Relaxed structures from a DFT study of the asymmetric 73° grain boundary (4 -1 -3)/(-2 1 15) in D023 Al3Zr

They can include metastable forms and reference structures, such as a clean host or a free molecule. Learned potentials proposed many of the starting structures, and made any amorphous part.

A form of the boundary (186 Al and 62 Zr atoms), relaxed in r2SCAN:
248
Lattice="9.0065 0 -0.0105 -4.445 15.9222 0.0094 -3.5033 2.4364 30.5023" pbc="T T T"
Al 5.191 5.482 0.139
Al 3.625 3.04 0.231
Zr 1.919 0.551 0.328
Al 5.011 14.03 0.473
Zr 3.524 11.612 0.605
Al 1.831 9.114 0.695
Al 0.268 6.625 0.845
Al 7.669 4.163 0.977
Al 6.073 1.698 1.096
Al 0.056 15.172 1.202
Zr -1.631 12.677 1.292
Al 5.897 10.242 1.414
Zr 4.421 7.799 1.586
Al 2.732 5.279 1.717
Al 1.153 2.863 1.805
Al 8.539 0.373 1.924
Al 0.942 11.389 2.138
Al 2.507 13.843 2.056
Zr -0.74 8.884 2.231
Al 6.788 6.44 2.392
Al 3.617 1.564 2.588
Zr 5.322 3.997 2.591
Al -2.429 14.971 2.735
Al 3.432 10.089 2.948
Al 5.021 12.526 2.887
Al 1.819 7.582 3.078
Zr 0.126 5.073 3.247
Al 7.655 2.646 3.421
Zr 1.75 16.139 3.524
Al 0.074 13.686 3.613
Al -1.542 11.177 3.72
Al 5.941 8.735 3.833
Al 4.263 6.206 3.954
Zr 1.007 1.316 4.107
Al 2.727 3.704 4.226
Zr 2.682 12.37 4.438
Al 4.105 14.778 4.361
Al 0.954 9.868 4.486
Al -0.633 7.43 4.663
Al 6.769 4.947 4.849
Al -0.901 16.077 4.836
Al 5.118 2.393 5.086
Zr -2.493 13.4 5.141
Zr 3.553 8.567 5.253
Al 4.999 11.025 5.308
Al 1.811 6.053 5.444
Al 7.684 1.15 5.827
Al 0.351 3.511 5.844
Al 0.149 12.1 5.869
Zr -1.676 9.688 6.162
Al 5.867 7.217 6.292
Zr 4.393 4.823 6.44
Al -3.401 15.763 6.386
Al 2.452 10.706 6.741
Al 0.86 8.377 6.83
Al 1.982 14.109 6.752
Al -0.643 14.59 6.876
Zr -0.754 5.87 7.01
Zr 2.682 2.023 7.126
Al 6.804 3.472 7.147
Al 4.422 13.173 7.243
Al 3.068 7.251 7.561
Al 4.808 9.467 7.569
Zr 5.49 0.811 7.652
Al -1.796 12.326 7.852
Al 1.813 4.578 8.045
Al 3.735 16.026 8.351
Al 0.95 11.92 8.511
Al -1.777 7.896 8.675
Al 4.56 3.375 8.884
Zr -2.629 15.009 8.851
Al 3.615 11.161 9.085
Zr 0.902 6.945 9.369
Al 0.133 14.521 9.431
Al 7.225 2.524 9.461
Al -2.601 10.305 9.479
Al 0.974 1.848 9.719
Al 3.691 6.093 9.677
Al 0.097 9.623 9.813
Zr 2.821 13.721 9.766
Zr 6.393 5.354 9.964
Al 3.624 1.155 10.111
Al 2.816 8.794 10.301
Al 0.038 4.542 10.403
Al -3.552 12.907 10.371
Zr -0.824 12.156 10.715
Al 1.887 16.292 10.715
Al 5.435 8.032 10.788
Zr 2.696 3.859 11.084
Al -4.41 15.567 11.172
Al 1.867 11.478 11.306
Al -0.908 7.295 11.385
Al 5.432 3.094 11.532
Zr 4.547 10.616 11.715
Al -1.717 14.828 11.655
Al 1.861 6.508 11.894
Zr -0.849 2.383 12.094
Al -1.732 9.936 12.243
Al 0.982 14.079 12.158
Al 4.588 5.727 12.306
Al 1.836 1.544 12.45
Zr 0.956 9.109 12.61
Al 3.677 13.339 12.637
Al -1.766 4.998 12.779
Al -2.629 12.569 13.108
Zr 0.084 16.794 13.054
Al 3.656 8.404 13.178
Al 0.951 4.229 13.3
Al 2.794 15.982 13.452
Zr -2.645 7.602 13.571
Al 0.066 11.816 13.585
Al 3.636 3.476 13.774
Zr -3.509 15.29 14.05
Al 2.768 11.066 14.068
Al 0.051 6.92 14.171
Al 6.335 2.735 14.266
Al -0.814 14.477 14.417
Zr 2.761 6.078 14.521
Al -3.541 10.315 14.54
Al 0.038 1.973 14.762
Al -0.832 9.556 15.016
Zr 1.878 13.794 15.014
Al 5.458 5.388 15.094
Al 2.734 1.222 15.249
Al -4.435 12.978 15.404
Zr -0.856 4.573 15.484
Al 1.855 8.811 15.481
Al 0.985 16.393 15.736
Al 4.564 8.052 15.957
Zr -1.739 12.288 15.977
Al 1.837 3.89 16.081
Al -5.313 15.632 16.231
Al 0.972 11.447 16.326
Zr 4.532 3.077 16.448
Al -1.746 7.301 16.429
Al -2.613 14.891 16.724
Al 0.956 6.55 16.912
Zr 3.668 10.765 16.927
Al -1.771 2.385 17.046
Al 0.071 14.137 17.198
Al -2.634 9.963 17.32
Zr 0.938 1.572 17.443
Al 3.652 5.797 17.389
Al 2.789 13.369 17.719
Al -2.655 5.028 17.861
Zr 0.066 9.258 17.888
Al -0.813 16.823 18.048
Al -3.565 12.64 18.192
Al 0.04 4.287 18.34
Al 2.754 8.431 18.255
Zr 1.872 15.983 18.404
Al -0.838 11.859 18.604
Al 2.74 3.539 18.843
Zr -3.524 7.751 18.783
Al -4.41 15.273 18.966
Al 1.931 11.071 19.113
Al -0.845 6.888 19.191
Al 5.433 2.8 19.326
Zr -1.673 14.508 19.414
Al -4.413 10.335 19.71
Al -0.865 2.074 19.783
Zr 1.847 6.211 19.783
Al 4.574 5.46 20.127
Al 0.985 13.825 20.095
Al -1.794 9.573 20.197
Al -2.602 17.211 20.387
Zr -5.37 13.013 20.534
Zr -1.798 4.646 20.731
Al 0.925 8.743 20.685
Al -2.668 12.274 20.821
Al 0.049 16.519 20.779
Al 3.624 8.061 21.018
Al -6.202 15.842 21.036
Al 0.89 3.845 21.067
Zr 0.121 11.421 21.129
Al -2.592 7.206 21.412
Zr 3.652 3.358 21.647
Al -3.537 14.992 21.614
Al 2.8 10.471 21.822
Al 0.073 6.447 21.986
Al 6.294 2.34 22.136
Al -0.79 13.789 22.453
Al 2.818 6.041 22.646
Zr -4.467 17.556 22.846
Al -3.786 8.9 22.928
Al -2.045 11.116 22.937
Al -3.4 5.194 23.254
Al -5.782 14.894 23.35
Zr -1.659 16.344 23.372
Zr 1.776 12.496 23.488
Al 1.666 3.777 23.622
Al -0.959 4.258 23.746
Al 0.163 9.99 23.667
Al -1.43 7.661 23.756
Al 4.424 2.604 24.112
Zr -3.37 13.544 24.058
Al -4.844 11.15 24.206
Zr 2.699 8.679 24.335
Al 0.874 6.267 24.628
Al 0.671 14.856 24.653
Al -6.661 17.217 24.67
Al -0.788 12.314 25.054
Al -3.976 7.341 25.19
Zr -2.53 9.799 25.244
Zr 3.516 4.967 25.356
Al -4.096 15.973 25.412
Al -5.746 13.42 25.649
Al 1.924 2.29 25.662
Al 1.656 10.937 25.835
Al 0.069 8.498 26.012
Al -3.082 3.588 26.136
Zr -1.66 5.996 26.06
Al -1.705 14.663 26.272
Zr 0.015 17.051 26.391
Al -3.24 12.161 26.544
Al -4.918 9.632 26.664
Al 2.564 7.19 26.777
Al 0.949 4.681 26.884
Zr -0.728 2.228 26.974
Al -6.632 15.721 27.077
Zr 0.896 13.294 27.251
Al -0.796 10.784 27.419
Al -2.409 8.278 27.549
Al -3.998 5.841 27.61
Al 3.452 3.395 27.762
Zr -4.299 14.37 27.906
Al -2.594 16.802 27.91
Al -5.765 11.926 28.106
Zr 1.763 9.482 28.266
Al -1.485 4.524 28.441
Al 0.081 6.978 28.36
Al -7.516 17.993 28.574
Al -0.13 15.504 28.692
Al -1.709 13.087 28.781
Zr -3.399 10.568 28.912
Al -4.875 8.125 29.084
Zr 2.654 5.69 29.206
Al 0.967 3.194 29.296
Al -5.05 16.668 29.401
Al -6.647 14.203 29.521
Al 0.755 11.741 29.652
Al -0.809 9.253 29.802
Zr -2.501 6.755 29.893
Al -3.989 4.337 30.025
Zr -0.897 17.816 30.169
Al -2.602 15.327 30.266
Al -4.169 12.885 30.359
Al -5.726 10.398 30.502

A form of the boundary (186 Al and 62 Zr atoms), relaxed in r2SCAN:
248
Lattice="9.0065 0 0.0013 -4.445 15.9222 -0.0013 -3.6668 2.5855 30.5549" pbc="T T T"
Al -2.223 7.961 0
Al 5.182 5.484 0.116
Al 3.619 3.032 0.22
Zr 1.921 0.548 0.328
Al 5.014 14.035 0.484
Zr 3.532 11.61 0.623
Al 1.84 9.108 0.715
Al 0.27 6.626 0.846
Al 7.667 4.155 0.96
Al 6.074 1.693 1.087
Al 0.061 15.166 1.2
Zr -1.632 12.676 1.307
Al 5.907 10.244 1.422
Zr 4.425 7.808 1.572
Al 2.729 5.293 1.677
Al 1.142 2.853 1.78
Al 8.538 0.373 1.92
Al 2.533 13.842 2.082
Al 0.952 11.399 2.163
Zr -0.727 8.89 2.254
Al 6.786 6.436 2.37
Al 3.62 1.546 2.604
Zr 5.319 3.997 2.557
Al -2.42 14.98 2.754
Al 5.023 12.528 2.921
Al 3.448 10.096 2.961
Al 1.828 7.566 3.086
Zr 0.123 5.048 3.22
Al 7.651 2.638 3.395
Zr 1.753 16.13 3.525
Al 0.083 13.674 3.613
Al 5.955 8.752 3.837
Al -1.516 11.201 3.753
Al 4.31 6.22 3.933
Zr 1.017 1.331 4.101
Al 2.734 3.77 4.072
Al 4.106 14.811 4.424
Al 0.993 9.871 4.507
Zr 2.686 12.376 4.48
Al -0.703 7.357 4.62
Al 6.759 4.922 4.838
Al -0.858 16.02 4.89
Al 5.186 2.419 5.019
Zr 3.585 8.551 5.234
Zr -2.511 13.459 5.178
Al 1.84 5.97 5.427
Al 4.992 11.027 5.388
Al 7.647 1.149 5.835
Al 0.241 3.479 5.798
Al 0.099 12.129 5.899
Zr -1.584 9.663 6.173
Al 5.879 7.213 6.29
Zr 4.367 4.831 6.416
Al 2.768 2.303 6.478
Al -3.287 15.998 6.485
Al 0.809 8.137 6.642
Al 1.931 14.221 6.654
Zr -0.77 5.805 7.034
Al -0.705 14.517 6.994
Al 6.711 3.448 7.143
Zr 2.235 10.473 7.13
Al 4.307 13.179 7.207
Zr 5.331 0.872 7.613
Al 3.087 7.335 7.558
Al 4.916 9.471 7.598
Al -2.036 12.305 7.88
Al 1.799 4.499 8.037
Al 3.676 16.062 8.353
Al 0.691 12.178 8.567
Al -1.835 7.919 8.677
Al 4.376 3.367 8.87
Zr -2.728 15.017 8.917
Al 3.838 11.218 9.209
Zr 0.876 7.063 9.313
Al 7.153 2.571 9.467
Al 3.621 6.089 9.643
Al -2.595 10.342 9.61
Al 0.034 14.671 9.56
Al 0.934 1.894 9.708
Al 0.093 9.777 9.735
Zr 2.747 13.742 9.748
Zr 6.336 5.397 9.97
Al 3.541 1.225 10.219
Al -0.012 4.577 10.324
Al 2.771 8.95 10.252
Al -3.61 13.005 10.547
Al 5.359 8.084 10.779
Zr -0.898 12.261 10.808
Al 1.833 16.352 10.75
Zr 2.626 3.92 11.132
Al -4.502 15.631 11.198
Al 1.823 11.536 11.317
Al -0.96 7.382 11.353
Al 5.363 3.153 11.536
Al -1.78 14.906 11.728
Zr 4.523 10.675 11.813
Al 1.788 6.578 11.87
Zr -0.922 2.451 12.109
Al 0.93 14.147 12.209
Al 4.526 5.79 12.303
Al -1.767 10.005 12.296
Al 1.761 1.611 12.489
Zr 0.909 9.185 12.606
Al 3.603 13.408 12.692
Al -1.823 5.067 12.772
Zr 0.023 16.864 13.096
Al 3.592 8.469 13.206
Al -2.672 12.641 13.186
Al 0.877 4.298 13.312
Al 2.73 16.049 13.489
Zr -2.709 7.668 13.573
Al 0.021 11.886 13.636
Al 3.571 3.543 13.801
Al 2.71 11.136 14.118
Zr -3.579 15.356 14.091
Al -0.015 6.994 14.171
Al 6.27 2.811 14.279
Zr 2.689 6.149 14.512
Al -0.873 14.545 14.472
Al -3.589 10.382 14.589
Al -0.026 2.044 14.781
Al -0.888 9.622 15.05
Al 5.391 5.459 15.097
Zr 1.825 13.86 15.065
Al 2.672 1.292 15.278
Zr -0.926 4.646 15.491
Al 1.787 8.884 15.506
Al -4.492 13.047 15.459
Al 0.925 16.463 15.774
Al 4.488 8.124 15.966
Zr -1.79 12.357 16.043
Al 1.772 3.962 16.084
Al -5.371 15.695 16.276
Al -1.811 7.371 16.437
Al 0.914 11.513 16.385
Zr 4.478 3.15 16.464
Al -2.672 14.963 16.754
Al 0.878 6.62 16.919
Zr 3.608 10.839 16.982
Al -1.83 2.458 17.066
Al 0.022 14.208 17.244
Al -2.692 10.038 17.349
Al 3.571 5.865 17.369
Zr 0.876 1.643 17.459
Al 2.722 13.44 17.783
Al -2.704 5.099 17.864
Zr -0.01 9.321 17.95
Al -0.862 16.896 18.066
Al -0.031 4.359 18.347
Al 2.666 8.502 18.259
Al -3.627 12.717 18.253
Zr 1.821 16.055 18.447
Zr -3.624 7.832 18.743
Al -0.889 11.928 18.685
Al 2.679 3.6 18.828
Al -4.464 15.354 19.019
Al -0.924 6.97 19.239
Al 1.859 11.125 19.203
Al 5.401 2.876 19.358
Zr -1.727 14.586 19.424
Zr 1.797 6.245 19.748
Al -0.934 2.155 19.806
Al -4.46 10.423 19.776
Al 4.509 5.501 20.009
Al 0.911 13.929 20.232
Al -1.872 9.556 20.304
Al -2.642 17.282 20.336
Zr -5.437 13.11 20.585
Zr -1.848 4.764 20.808
Al 0.806 8.729 20.821
Al -0.035 16.613 20.847
Al 3.494 8.165 20.946
Al -2.722 12.417 20.913
Al 0.865 3.835 20.996
Al -6.254 15.936 21.089
Zr 0.023 11.443 21.242
Al -2.939 7.288 21.346
Zr 3.627 3.49 21.639
Al -3.477 15.14 21.686
Al 2.734 10.587 21.878
Al 0.208 6.328 21.989
Al -2.777 2.444 22.203
Al -0.9 14.008 22.518
Al 2.935 6.202 22.675
Zr -4.432 17.634 22.943
Al -4.017 9.036 22.957
Al -2.188 11.172 22.998
Al -3.408 5.327 23.349
Zr -1.336 8.033 23.426
Al -5.812 15.058 23.413
Zr 1.669 12.701 23.521
Al 1.604 3.989 23.562
Al -1.032 4.285 23.902
Al 0.09 10.369 23.913
Al 4.187 2.509 24.07
Zr -3.467 13.676 24.139
Al -1.869 16.203 24.077
Al -4.98 11.294 24.265
Zr 2.483 8.844 24.383
Al 0.8 6.377 24.657
Al -6.748 17.358 24.721
Al 0.658 15.028 24.757
Al -0.941 12.537 25.128
Al -4.093 7.479 25.167
Zr -2.686 9.956 25.321
Zr 3.41 5.048 25.378
Al -4.286 16.088 25.537
Al 1.757 2.487 25.665
Al -5.86 13.585 25.717
Al 1.602 11.15 25.935
Al -0.094 8.636 26.049
Al -3.207 3.696 26.131
Zr -1.787 6.131 26.075
Al -1.834 14.736 26.483
Zr -0.118 17.175 26.454
Al -3.411 12.286 26.623
Al -5.056 9.755 26.718
Al 2.415 7.306 26.802
Al 0.816 4.832 26.942
Zr -0.853 2.376 27.031
Al -6.751 15.869 27.16
Zr 0.776 13.459 27.335
Al -0.929 10.941 27.47
Al -4.124 5.978 27.635
Al -2.549 8.411 27.595
Al 3.319 3.526 27.802
Zr -4.42 14.509 27.998
Al -2.721 16.961 27.952
Al -5.887 12.071 28.185
Zr 1.626 9.616 28.302
Al -0.053 7.107 28.392
Al -1.634 4.664 28.474
Al -7.638 18.134 28.635
Al -0.243 15.653 28.775
Al -1.83 13.213 28.879
Zr -3.526 10.698 28.983
Al -5.008 8.263 29.133
Zr 2.531 5.831 29.249
Al 0.838 3.341 29.355
Al -5.175 16.813 29.469
Al -6.768 14.352 29.595
Al 0.629 11.881 29.709
Al -0.941 9.399 29.841
Zr -2.633 6.896 29.933
Al -4.115 4.472 30.071
Zr -1.022 17.958 30.228
Al -2.72 15.475 30.336
Al -4.283 13.022 30.439

A form of the boundary (192 Al and 64 Zr atoms), relaxed in r2SCAN:
256
Lattice="9.0065 0 -0.0072 -4.445 15.9222 0.0023 3.5839 -6.0037 31.4512" pbc="T T T"
Al 0 0 0
Al 2.972 13.461 0.102
Al 1.396 10.993 0.222
Zr -0.296 8.501 0.333
Al 7.226 6.069 0.492
Zr 5.743 3.634 0.634
Al 4.055 1.13 0.736
Al -1.955 14.603 0.827
Al 5.459 12.126 0.944
Al 3.866 9.667 1.073
Al 2.284 7.21 1.201
Zr 0.586 4.706 1.318
Al 8.124 2.274 1.446
Zr 6.65 -0.149 1.588
Al 0.507 13.28 1.634
Al -1.074 10.805 1.789
Al 6.333 8.352 1.927
Al 4.715 5.869 2.06
Al 3.162 3.421 2.175
Zr 1.489 0.91 2.273
Al 4.575 14.414 2.377
Zr 3.111 11.983 2.519
Al 1.399 9.485 2.621
Al -0.173 7.032 2.755
Al 7.198 4.531 2.89
Al 5.637 2.106 3.004
Al 4.057 -0.383 3.131
Zr -2.072 13.057 3.18
Al 5.46 10.634 3.39
Zr 3.985 8.183 3.52
Al 2.286 5.709 3.625
Al 0.706 3.203 3.747
Al 8.18 0.765 3.877
Al 2.093 14.231 3.917
Al 0.513 11.809 3.969
Zr -1.214 9.253 4.182
Al 6.314 6.817 4.341
Zr 4.85 4.41 4.515
Al 3.18 1.893 4.551
Al 1.621 -0.584 4.75
Al 4.598 12.973 4.816
Al 3.016 10.449 4.887
Al 1.39 7.994 5.022
Zr -0.352 5.444 5.064
Zr 5.824 0.613 5.352
Al 7.206 3.043 5.389
Al -0.361 13.985 5.539
Al -1.831 11.66 5.686
Al 2.275 4.145 5.904
Al 5.446 9.089 5.884
Al 3.893 6.671 6.065
Zr 0.611 1.709 6.235
Al 0.599 10.337 6.196
Zr 2.199 12.789 6.272
Al 8.19 -0.758 6.357
Al -1.143 7.541 6.634
Al 3.161 0.348 6.831
Al 4.737 2.618 6.93
Al 6.211 5.366 6.914
Al 4.594 11.399 6.907
Al 1.418 6.374 7.206
Zr -2.911 13.782 7.272
Zr 2.908 9.134 7.428
Al -0.305 4.212 7.539
Al 5.481 -0.799 7.639
Al -1.539 9.865 7.612
Al 7.185 1.379 7.888
Al 5.538 7.922 8.322
Zr -0.014 12.267 8.293
Zr 3.662 4.654 8.43
Al 0.781 0.159 8.722
Al 0.147 7.967 8.912
Al 2.793 11.707 8.949
Al 6.332 3.645 9.117
Al 3.472 -0.913 9.295
Zr 5.475 10.76 9.399
Al 2.769 7.052 9.501
Al 2.727 1.968 9.713
Zr -0.028 2.661 9.74
Al 6.273 -1.731 9.843
Al 5.521 6.017 10.062
Al 4.594 13.534 10.129
Al -0.802 5.408 10.214
Al -0.825 10.344 10.187
Zr 5.415 1.126 10.41
Zr 1.876 9.486 10.457
Al -1.805 12.831 10.658
Al 1.828 4.572 10.771
Al 8.065 0.346 10.97
Al 4.516 8.698 10.953
Zr 7.237 7.911 11.182
Al 0.944 12.1 11.235
Al 4.475 3.779 11.254
Zr 1.763 -0.313 11.505
Al 3.67 11.344 11.699
Al 7.159 3.082 11.796
Al 0.921 7.211 11.768
Al 4.463 -1.146 11.965
Zr 3.59 6.365 12.181
Al 6.317 10.594 12.211
Al 0.923 2.297 12.313
Zr 7.193 -1.836 12.547
Al 3.604 1.537 12.703
Al 6.326 5.715 12.726
Al 0.056 9.809 12.728
Al 5.445 13.249 12.907
Zr 0.015 4.884 13.046
Al 6.262 0.78 13.219
Al 2.737 9.09 13.191
Al 2.698 4.17 13.642
Al 5.446 8.329 13.629
Zr -0.871 12.567 13.562
Al 8.995 0.017 13.741
Al 1.849 11.747 13.94
Zr 5.405 3.383 14.012
Al -0.885 7.577 14.084
Al 2.684 -0.735 14.215
Al 8.104 2.697 14.601
Al 1.82 6.827 14.561
Zr 4.549 11.066 14.563
Al 5.38 -1.493 14.729
Al -1.763 10.24 14.937
Zr 1.8 1.861 14.968
Al 4.509 6.086 15.027
Al 8.087 -2.247 15.227
Al 4.494 1.173 15.531
Al 7.22 5.331 15.498
Zr 0.933 9.556 15.535
Al 10.786 -3.003 15.72
Zr 7.187 0.36 15.918
Al 3.626 8.743 15.922
Al 0.901 4.585 15.956
Al 0.033 12.163 16.226
Al 3.611 3.83 16.427
Al 9.883 -0.324 16.517
Zr 6.32 8.055 16.485
Al 2.74 11.409 16.725
Zr 3.571 -1.15 16.891
Al 6.301 3.088 16.893
Al 0.016 7.219 16.852
Al 5.437 10.651 17.238
Al 9.006 2.339 17.37
Zr 2.716 6.533 17.442
Al 6.271 -1.831 17.514
Al -0.874 9.899 17.713
Al 2.674 1.587 17.825
Al 5.422 5.746 17.812
Zr 8.992 -2.651 17.891
Al 1.858 9.136 18.235
Al 5.383 0.826 18.263
Zr 8.105 5.032 18.407
Al 2.675 -3.333 18.547
Al 8.065 0.107 18.726
Al 1.795 4.201 18.727
Al 4.516 8.379 18.75
Zr 0.927 11.752 18.907
Al 7.197 7.619 19.14
Al 1.804 -0.678 19.243
Zr 4.531 3.551 19.272
Al 3.657 11.062 19.488
Al 7.199 2.705 19.685
Al 0.962 6.834 19.657
Al 4.45 -1.428 19.754
Zr 6.357 10.229 19.949
Al 7.176 -2.184 20.219
Al 3.646 6.137 20.199
Zr 0.883 2.005 20.272
Al 3.604 1.218 20.501
Al 0.055 9.57 20.483
Al 6.293 5.344 20.683
Al 9.925 -2.915 20.795
Zr 6.245 0.43 20.997
Zr 2.705 8.79 21.044
Al 8.923 4.508 21.24
Al 3.526 -3.618 21.325
Al 8.945 -0.428 21.267
Al 2.599 3.899 21.392
Al 1.848 11.647 21.611
Zr 8.148 7.255 21.714
Al 5.393 7.948 21.74
Al 5.351 2.864 21.953
Zr 2.645 -0.844 22.055
Al 4.648 10.829 22.159
Al 1.789 6.271 22.337
Al 5.327 -1.791 22.505
Al 7.973 1.949 22.542
Al 7.339 9.757 22.731
Zr 4.459 5.262 23.024
Al 2.583 1.994 23.131
Zr 8.135 -2.351 23.16
Al 0.935 8.537 23.565
Al 9.659 0.051 23.842
Al 2.639 10.715 23.814
Al 8.425 5.704 23.914
Zr 5.212 0.782 24.025
Zr 11.032 -3.866 24.182
Al 6.702 3.542 24.247
Al 3.527 -1.483 24.547
Al 1.91 4.55 24.539
Al 3.383 7.298 24.524
Al 4.96 9.568 24.622
Al 9.264 2.375 24.819
Al -0.069 10.674 25.096
Zr 5.921 -2.873 25.182
Zr 7.509 8.207 25.219
Al 7.521 -0.421 25.258
Al 4.227 3.245 25.389
Al 5.845 5.771 25.549
Al 2.674 0.827 25.569
Al 9.952 -1.744 25.767
Al 8.481 -4.069 25.914
Al 0.915 6.873 26.065
Zr 2.296 9.303 26.102
Al 6.73 1.922 26.432
Zr 8.473 4.472 26.39
Al 3.523 -3.057 26.638
Al 5.104 -0.533 26.567
Al 6.499 10.5 26.704
Zr 3.27 5.506 26.939
Al 4.94 8.023 26.902
Al 1.807 3.099 27.112
Zr 9.334 0.663 27.272
Al 6.028 -4.316 27.536
Al 7.607 -1.893 27.484
Al -0.059 9.151 27.577
Al 7.414 6.713 27.707
Al 5.834 4.207 27.829
Zr 4.136 1.733 27.933
Al 2.661 -0.718 28.063
Zr 10.193 -3.141 28.274
Al 4.063 10.299 28.322
Al 2.483 7.81 28.449
Al 0.923 5.385 28.563
Al 8.293 2.884 28.698
Al 6.721 0.431 28.833
Zr 5.01 -2.067 28.935
Al 3.545 -4.498 29.077
Zr 6.632 9.006 29.18
Al 4.958 6.495 29.279
Al 3.406 4.047 29.393
Al 1.787 1.564 29.527
Al 9.194 -0.889 29.665
Al 7.613 -3.364 29.819
Zr 1.47 10.065 29.865
Al -0.004 7.642 30.008
Zr 7.534 5.21 30.135
Al 5.837 2.706 30.253
Al 4.254 0.249 30.38
Al 2.662 -2.21 30.51
Al 10.076 -4.687 30.627
Al 4.065 8.786 30.717
Zr 2.378 6.282 30.819
Al 0.894 3.847 30.962
Zr 8.417 1.415 31.12
Al 6.724 -1.077 31.232
Al 5.149 -3.545 31.351
